Relaxed structures from a DFT study of the reaction O-SiH2(NEt2)* → O-SiH2(NHEt)* + CH2=CH2 (alkene elimination; following O-H* + SiH2(NEt2)2 → O-SiH2(NEt2)* + HNEt2; the grafted Si is bonded to one O of the surface) on amorphous SiO2 with 4.1 OH per nm²

They can include metastable forms and reference structures, such as a clean host or a free molecule. Learned potentials proposed many of the starting structures, and made any amorphous part.

A slab (C2H19NO60Si30), relaxed in r2SCAN+rVV10 with the first 34 atoms held:
112
Lattice="12.0481 0 0 -0.1842 12.0409 0 0 0 27.5" pbc="T T F"
H 6.495 8.504 6
H 1.397 2.37 6.221
H 5.891 4.253 6.189
H 11.44 11.547 6.235
O 0.269 11.591 6.618
O 0.771 2.226 6.933
O 8.161 3.645 7.092
H 10.633 4.226 7.212
Si 6.606 3.958 7.436
Si 6.571 8.685 7.449
Si 0.771 0.764 7.654
O 7.192 10.182 7.743
H 2.94 4.14 7.884
Si 9.444 3.98 8.027
O 5.941 2.668 8.148
O 7.549 7.546 8.092
O 5.076 8.57 8.086
O 2.237 0.405 8.21
O 6.488 5.182 8.481
O 9.145 0.083 8.704
O 11.695 0.874 8.784
O 9.067 5.368 8.81
O 3.884 10.753 8.875
O 9.703 2.679 8.951
Si 7.654 6.183 8.968
Si 7.948 10.878 9
Si 3.326 0.06 9.347
Si 10.2 1.178 9.301
Si 4.285 9.267 9.312
O 8.806 9.659 9.647
O 2.968 8.441 9.835
O 6.863 11.426 10.101
O 5.329 9.28 10.562
O 2.308 11.819 10.685
Si 3.026 4.297 9.325
O 3.029 5.892 9.449
O 4.469 1.165 9.661
Si 5.368 2.512 9.669
O 4.389 3.746 9.991
O 1.814 3.589 10.142
O 7.32 6.416 10.536
Si 2.857 7.017 10.565
O 6.53 2.614 10.807
O 10.351 1.097 10.902
Si 9.191 9.471 11.218
O 1.41 6.764 11.255
O 11.726 3.286 11.529
O 10.672 9.999 11.518
Si 1.294 3.31 11.647
O 4.135 7.027 11.576
O 8.999 7.956 11.711
Si 7.104 11.491 11.706
O 9.036 3.184 11.771
Si 10.448 2.374 11.901
Si 4.963 8.399 11.911
O 7.968 0.86 12.042
Si 7.606 2.433 12.011
Si 7.657 7.075 11.968
Si 2.003 0.271 12.141
O 8.17 10.357 12.104
O 1.926 1.911 12.221
O 0.329 11.775 12.381
O 6.407 7.991 12.491
O 1.693 4.559 12.64
Si 1.174 6.116 12.728
O 5.858 11.329 12.725
O 3.969 9.258 12.847
Si 11.412 10.574 12.834
O 7.947 6.041 13.166
O 11.714 6.128 13.321
O 2.755 11.62 13.274
O 10.737 1.849 13.395
O 0.201 9.314 13.399
O 7.118 2.765 13.515
O 1.964 7.173 13.689
O 10.358 11.25 13.893
Si 3.364 10.268 13.958
H 3.299 2.966 14.392
Si 1.16 8.433 14.376
Si 5.948 11.281 14.379
Si 10.304 0.726 14.476
H 8.012 10.412 14.514
H 0.811 2.888 14.618
Si 8.265 6.437 14.728
O 9.725 7.168 14.748
O 8.761 1 14.833
Si 11.206 6.54 14.839
O 6.233 0.732 14.949
Si 7.371 1.875 14.88
O 2.278 9.482 14.879
O 7.125 10.263 14.86
O 4.565 10.684 14.937
H 7.039 8.299 15.15
O 7.128 7.362 15.377
O 0.165 7.699 15.425
C 3.299 3.007 15.484
N 0.791 3.145 15.601
H 2.103 4.796 15.614
O 8.398 5.077 15.613
H 11.767 4.442 15.683
O 11.245 0.911 15.764
H 4.22 3.498 15.802
O 11.134 5.23 15.777
H 3.318 1.984 15.864
H 9.324 4.915 15.881
C 2.083 3.766 15.987
H 7.553 3.715 16.077
O 7.246 2.79 16.178
Si 0.2 1.861 16.63
H 1.306 1.022 17.146
H 2.101 3.843 17.079
H 11.52 2.485 17.754

A slab (C2H19NO60Si30), relaxed in r2SCAN+rVV10 with the first 34 atoms held:
112
Lattice="12.0481 0 0 -0.1842 12.0409 0 0 0 27.5" pbc="T T F"
H 6.495 8.504 6
H 1.397 2.37 6.221
H 5.891 4.253 6.189
H 11.44 11.547 6.235
O 0.269 11.591 6.618
O 0.771 2.226 6.933
O 8.161 3.645 7.092
H 10.633 4.226 7.212
Si 6.606 3.958 7.436
Si 6.571 8.685 7.449
Si 0.771 0.764 7.654
O 7.192 10.182 7.743
H 2.94 4.14 7.884
Si 9.444 3.98 8.027
O 5.941 2.668 8.148
O 7.549 7.546 8.092
O 5.076 8.57 8.086
O 2.237 0.405 8.21
O 6.488 5.182 8.481
O 9.145 0.083 8.704
O 11.695 0.874 8.784
O 9.067 5.368 8.81
O 3.884 10.753 8.875
O 9.703 2.679 8.951
Si 7.654 6.183 8.968
Si 7.948 10.878 9
Si 3.326 0.06 9.347
Si 10.2 1.178 9.301
Si 4.285 9.267 9.312
O 8.806 9.659 9.647
O 2.968 8.441 9.835
O 6.863 11.426 10.101
O 5.329 9.28 10.562
O 2.308 11.819 10.685
Si 3.019 4.294 9.327
O 3.012 5.889 9.458
O 4.469 1.165 9.66
Si 5.366 2.514 9.668
O 4.386 3.748 9.989
O 1.809 3.578 10.139
O 7.32 6.417 10.536
Si 2.848 7.019 10.569
O 6.529 2.617 10.805
O 10.352 1.099 10.902
Si 9.191 9.473 11.219
O 1.4 6.783 11.266
O 11.733 3.283 11.541
O 10.671 10.003 11.525
O 4.131 7.028 11.575
Si 1.301 3.308 11.654
O 8.997 7.959 11.712
Si 7.103 11.495 11.706
O 9.039 3.187 11.766
Si 10.45 2.375 11.903
Si 4.96 8.399 11.91
O 7.967 0.864 12.042
Si 7.608 2.437 12.006
Si 7.655 7.078 11.967
Si 2.005 0.273 12.141
O 8.169 10.361 12.106
O 1.943 1.91 12.214
O 0.332 11.776 12.386
O 6.405 7.993 12.49
O 1.713 4.569 12.622
Si 1.179 6.115 12.734
O 5.857 11.333 12.724
Si 11.415 10.576 12.839
O 3.97 9.257 12.85
O 7.941 6.046 13.168
O 11.726 6.105 13.349
O 2.757 11.617 13.272
O 10.721 1.847 13.398
O 0.199 9.313 13.408
O 7.122 2.772 13.512
O 1.965 7.175 13.696
O 10.366 11.252 13.905
Si 3.364 10.268 13.96
Si 1.161 8.432 14.381
Si 5.945 11.289 14.376
Si 10.295 0.727 14.478
H 8.012 10.429 14.512
H 1.155 2.408 14.653
Si 8.261 6.451 14.727
O 9.729 7.168 14.739
O 8.75 0.994 14.837
O 6.221 0.744 14.943
Si 7.366 1.881 14.876
Si 11.207 6.537 14.856
O 2.278 9.484 14.883
O 7.126 10.28 14.862
O 4.564 10.688 14.938
H 7.045 8.326 15.133
H 2.113 3.761 15.211
H 3.473 1.697 15.287
O 7.135 7.392 15.372
O 0.171 7.695 15.435
C 1.649 2.825 15.531
O 8.375 5.098 15.625
O 11.228 0.919 15.776
O 11.087 5.257 15.827
H 9.299 4.939 15.903
C 2.708 1.866 16.046
H 11.722 4.484 15.978
H 7.542 3.726 16.067
O 7.252 2.795 16.175
H 2.277 0.895 16.306
N 0.582 3.156 16.508
H 3.206 2.264 16.933
Si 11.562 1.878 17.053
H 0.993 3.642 17.302
H 10.341 2.533 17.572
H 0.125 1.021 18.092

A slab (C2H19NO60Si30), relaxed in r2SCAN+rVV10 with the first 34 atoms held:
112
Lattice="12.0481 0 0 -0.1842 12.0409 0 0 0 27.5" pbc="T T F"
H 6.495 8.504 6
H 1.397 2.37 6.221
H 5.891 4.253 6.189
H 11.44 11.547 6.235
O 0.269 11.591 6.618
O 0.771 2.226 6.933
O 8.161 3.645 7.092
H 10.633 4.226 7.212
Si 6.606 3.958 7.436
Si 6.571 8.685 7.449
Si 0.771 0.764 7.654
O 7.192 10.182 7.743
H 2.94 4.14 7.884
Si 9.444 3.98 8.027
O 5.941 2.668 8.148
O 7.549 7.546 8.092
O 5.076 8.57 8.086
O 2.237 0.405 8.21
O 6.488 5.182 8.481
O 9.145 0.083 8.704
O 11.695 0.874 8.784
O 9.067 5.368 8.81
O 3.884 10.753 8.875
O 9.703 2.679 8.951
Si 7.654 6.183 8.968
Si 7.948 10.878 9
Si 3.326 0.06 9.347
Si 10.2 1.178 9.301
Si 4.285 9.267 9.312
O 8.806 9.659 9.647
O 2.968 8.441 9.835
O 6.863 11.426 10.101
O 5.329 9.28 10.562
O 2.308 11.819 10.685
Si 3.025 4.295 9.326
O 3.018 5.89 9.455
O 4.468 1.166 9.661
Si 5.369 2.513 9.669
O 4.392 3.749 9.989
O 1.818 3.578 10.143
O 7.319 6.415 10.536
Si 2.852 7.018 10.568
O 6.531 2.615 10.808
O 10.352 1.096 10.901
Si 9.192 9.469 11.217
O 1.405 6.773 11.262
O 11.729 3.283 11.53
O 10.676 9.995 11.515
O 4.133 7.028 11.575
Si 1.297 3.307 11.65
O 8.999 7.955 11.709
Si 7.106 11.491 11.706
O 9.039 3.184 11.769
Si 10.449 2.373 11.9
Si 4.962 8.399 11.911
O 7.971 0.86 12.039
Si 7.609 2.432 12.01
Si 7.656 7.076 11.968
Si 2.005 0.271 12.143
O 8.173 10.357 12.104
O 1.928 1.91 12.23
O 0.331 11.773 12.379
O 6.407 7.992 12.489
O 1.691 4.562 12.635
Si 1.17 6.117 12.732
O 5.862 11.33 12.727
O 3.969 9.258 12.847
Si 11.417 10.569 12.829
O 7.944 6.044 13.169
O 11.713 6.125 13.334
O 2.756 11.618 13.274
O 10.738 1.847 13.394
O 0.21 9.311 13.392
O 7.129 2.763 13.517
O 1.963 7.169 13.697
O 10.363 11.242 13.89
Si 3.367 10.268 13.96
Si 1.163 8.433 14.378
Si 5.952 11.283 14.38
Si 10.31 0.718 14.472
H 8.02 10.425 14.534
H 0.7 2.931 14.647
Si 8.259 6.45 14.729
O 9.72 7.184 14.742
O 8.766 0.983 14.828
Si 11.198 6.552 14.847
Si 7.383 1.871 14.881
O 2.282 9.481 14.882
O 7.128 10.265 14.862
O 4.569 10.683 14.936
O 6.239 0.733 14.951
H 7.04 8.318 15.144
H 2.202 4.641 15.273
O 7.123 7.38 15.371
O 0.162 7.709 15.428
N 0.74 3.175 15.633
O 8.39 5.096 15.622
H 2.871 3.085 15.741
H 11.744 4.458 15.732
O 11.252 0.907 15.758
O 11.114 5.256 15.803
C 2.058 3.791 15.943
H 9.317 4.941 15.896
H 7.566 3.717 16.071
O 7.28 2.786 16.18
Si 0.248 1.812 16.622
H 1.422 0.975 16.969
C 2.116 4.259 17.385
H 3.066 4.757 17.574
H 1.308 4.959 17.602
H 11.625 2.306 17.84
H 2.044 3.423 18.086

A slab (C2H19NO60Si30), relaxed in r2SCAN+rVV10 with the first 34 atoms held:
112
Lattice="12.0481 0 0 -0.1842 12.0409 0 0 0 27.5" pbc="T T F"
H 6.495 8.504 6
H 1.397 2.37 6.221
H 5.891 4.253 6.189
H 11.44 11.547 6.236
O 0.269 11.59 6.618
O 0.771 2.226 6.933
O 8.161 3.645 7.092
H 10.634 4.226 7.212
Si 6.606 3.958 7.436
Si 6.571 8.685 7.449
Si 0.771 0.764 7.654
O 7.192 10.182 7.744
H 2.94 4.14 7.884
Si 9.444 3.98 8.027
O 5.941 2.668 8.148
O 7.549 7.546 8.092
O 5.076 8.57 8.086
O 2.237 0.405 8.21
O 6.488 5.182 8.481
O 9.145 0.083 8.704
O 11.695 0.874 8.784
O 9.067 5.368 8.81
O 3.884 10.753 8.875
O 9.703 2.679 8.951
Si 7.654 6.183 8.968
Si 7.948 10.878 9
Si 3.326 0.06 9.346
Si 10.2 1.178 9.301
Si 4.285 9.267 9.312
O 8.806 9.659 9.647
O 2.968 8.441 9.835
O 6.863 11.426 10.101
O 5.329 9.28 10.562
O 2.308 11.819 10.685
Si 3.026 4.297 9.325
O 3.031 5.892 9.448
O 4.469 1.165 9.66
Si 5.368 2.512 9.669
O 4.389 3.745 9.991
O 1.813 3.59 10.142
O 7.321 6.417 10.536
Si 2.858 7.016 10.565
O 6.53 2.614 10.807
O 10.352 1.098 10.902
Si 9.191 9.471 11.218
O 1.411 6.763 11.255
O 11.726 3.286 11.529
O 10.673 10 11.517
Si 1.294 3.31 11.648
O 4.136 7.027 11.575
O 9 7.956 11.71
Si 7.104 11.491 11.707
O 9.036 3.184 11.77
Si 10.448 2.375 11.901
Si 4.963 8.399 11.911
O 7.969 0.86 12.041
Si 7.606 2.433 12.011
Si 7.658 7.076 11.968
Si 2.003 0.271 12.141
O 8.17 10.357 12.104
O 1.927 1.911 12.221
O 0.329 11.775 12.382
O 6.408 7.991 12.491
O 1.694 4.559 12.64
Si 1.175 6.116 12.728
O 5.859 11.331 12.726
O 3.97 9.258 12.847
Si 11.412 10.574 12.833
O 7.948 6.041 13.167
O 11.715 6.128 13.321
O 2.756 11.619 13.273
O 10.736 1.849 13.395
O 0.202 9.314 13.399
O 7.12 2.765 13.515
O 1.964 7.174 13.688
O 10.357 11.249 13.892
Si 3.364 10.268 13.958
H 3.307 3.02 14.387
Si 1.161 8.433 14.376
Si 5.949 11.282 14.38
Si 10.303 0.725 14.475
H 8.016 10.421 14.529
H 0.817 2.895 14.621
Si 8.266 6.438 14.729
O 9.727 7.168 14.748
O 8.76 0.997 14.832
Si 11.207 6.54 14.839
O 6.233 0.733 14.95
Si 7.372 1.875 14.881
O 2.278 9.482 14.878
O 7.125 10.265 14.862
O 4.565 10.685 14.937
H 7.041 8.301 15.149
O 7.131 7.364 15.377
O 0.167 7.698 15.425
C 3.297 3.008 15.478
N 0.791 3.147 15.605
O 8.399 5.079 15.614
H 11.77 4.442 15.686
H 2.106 4.796 15.667
O 11.244 0.91 15.763
H 3.301 1.968 15.809
H 4.221 3.472 15.829
O 11.135 5.23 15.777
H 9.326 4.917 15.882
C 2.085 3.755 16.008
H 7.557 3.716 16.075
O 7.25 2.791 16.178
Si 0.2 1.859 16.63
H 1.307 1.02 17.141
H 2.106 3.797 17.101
H 11.52 2.48 17.756

A slab (C2H19NO60Si30), relaxed in r2SCAN+rVV10 with the first 34 atoms held:
112
Lattice="12.0481 0 0 -0.1842 12.0409 0 0 0 27.5" pbc="T T F"
H 6.495 8.504 6
H 1.397 2.37 6.221
H 5.891 4.253 6.189
H 11.44 11.547 6.235
O 0.269 11.591 6.618
O 0.771 2.226 6.933
O 8.161 3.645 7.092
H 10.633 4.226 7.212
Si 6.606 3.958 7.436
Si 6.571 8.685 7.449
Si 0.771 0.764 7.654
O 7.192 10.182 7.743
H 2.94 4.14 7.884
Si 9.444 3.98 8.027
O 5.941 2.668 8.148
O 7.549 7.546 8.092
O 5.076 8.57 8.086
O 2.237 0.405 8.21
O 6.488 5.182 8.481
O 9.145 0.083 8.704
O 11.695 0.874 8.784
O 9.067 5.368 8.81
O 3.884 10.753 8.875
O 9.703 2.679 8.951
Si 7.654 6.183 8.968
Si 7.948 10.878 9
Si 3.326 0.06 9.347
Si 10.2 1.178 9.301
Si 4.285 9.267 9.312
O 8.806 9.659 9.647
O 2.968 8.441 9.835
O 6.863 11.426 10.101
O 5.329 9.28 10.562
O 2.308 11.819 10.685
Si 3.025 4.295 9.326
O 3.022 5.891 9.453
O 4.469 1.166 9.661
Si 5.369 2.512 9.669
O 4.391 3.748 9.99
O 1.817 3.583 10.146
O 7.319 6.416 10.536
Si 2.855 7.018 10.567
O 6.531 2.614 10.808
O 10.352 1.095 10.902
Si 9.193 9.469 11.217
O 1.407 6.772 11.261
O 11.728 3.282 11.531
O 10.676 9.995 11.512
O 4.135 7.027 11.575
Si 1.296 3.308 11.653
O 8.999 7.955 11.709
Si 7.106 11.49 11.706
O 9.039 3.182 11.771
Si 10.449 2.371 11.902
Si 4.963 8.399 11.911
O 7.97 0.859 12.041
Si 7.608 2.432 12.011
Si 7.656 7.076 11.968
Si 2.005 0.272 12.142
O 8.173 10.356 12.104
O 1.929 1.911 12.229
O 0.33 11.775 12.378
O 6.407 7.993 12.49
O 1.688 4.563 12.639
Si 1.169 6.119 12.731
O 5.861 11.328 12.726
O 3.968 9.257 12.847
Si 11.418 10.569 12.826
O 7.943 6.043 13.168
O 11.709 6.134 13.326
O 2.755 11.618 13.274
O 10.738 1.844 13.395
O 0.213 9.312 13.388
O 7.128 2.762 13.518
O 1.962 7.168 13.697
O 10.361 11.239 13.886
Si 3.366 10.267 13.96
Si 1.162 8.434 14.376
Si 5.952 11.28 14.38
Si 10.308 0.713 14.471
H 8.018 10.416 14.527
H 0.721 2.884 14.679
Si 8.257 6.448 14.729
O 9.716 7.185 14.742
O 8.766 0.984 14.83
Si 11.196 6.555 14.84
Si 7.382 1.87 14.882
O 2.281 9.481 14.881
O 7.127 10.261 14.861
O 4.568 10.683 14.936
O 6.239 0.731 14.95
H 7.035 8.312 15.146
H 2.315 4.498 15.263
O 7.119 7.374 15.371
O 0.158 7.713 15.425
O 8.391 5.093 15.62
N 0.739 3.165 15.656
H 11.76 4.466 15.718
O 11.256 0.891 15.756
O 11.118 5.256 15.79
H 2.849 2.952 15.911
H 9.318 4.936 15.89
C 2.075 3.723 15.996
H 7.562 3.714 16.074
O 7.275 2.784 16.181
Si 0.125 1.876 16.678
H 1.247 1.088 17.238
C 2.077 4.313 17.394
H 1.319 5.091 17.495
H 3.052 4.749 17.61
H 11.347 2.455 17.756
H 1.887 3.55 18.153
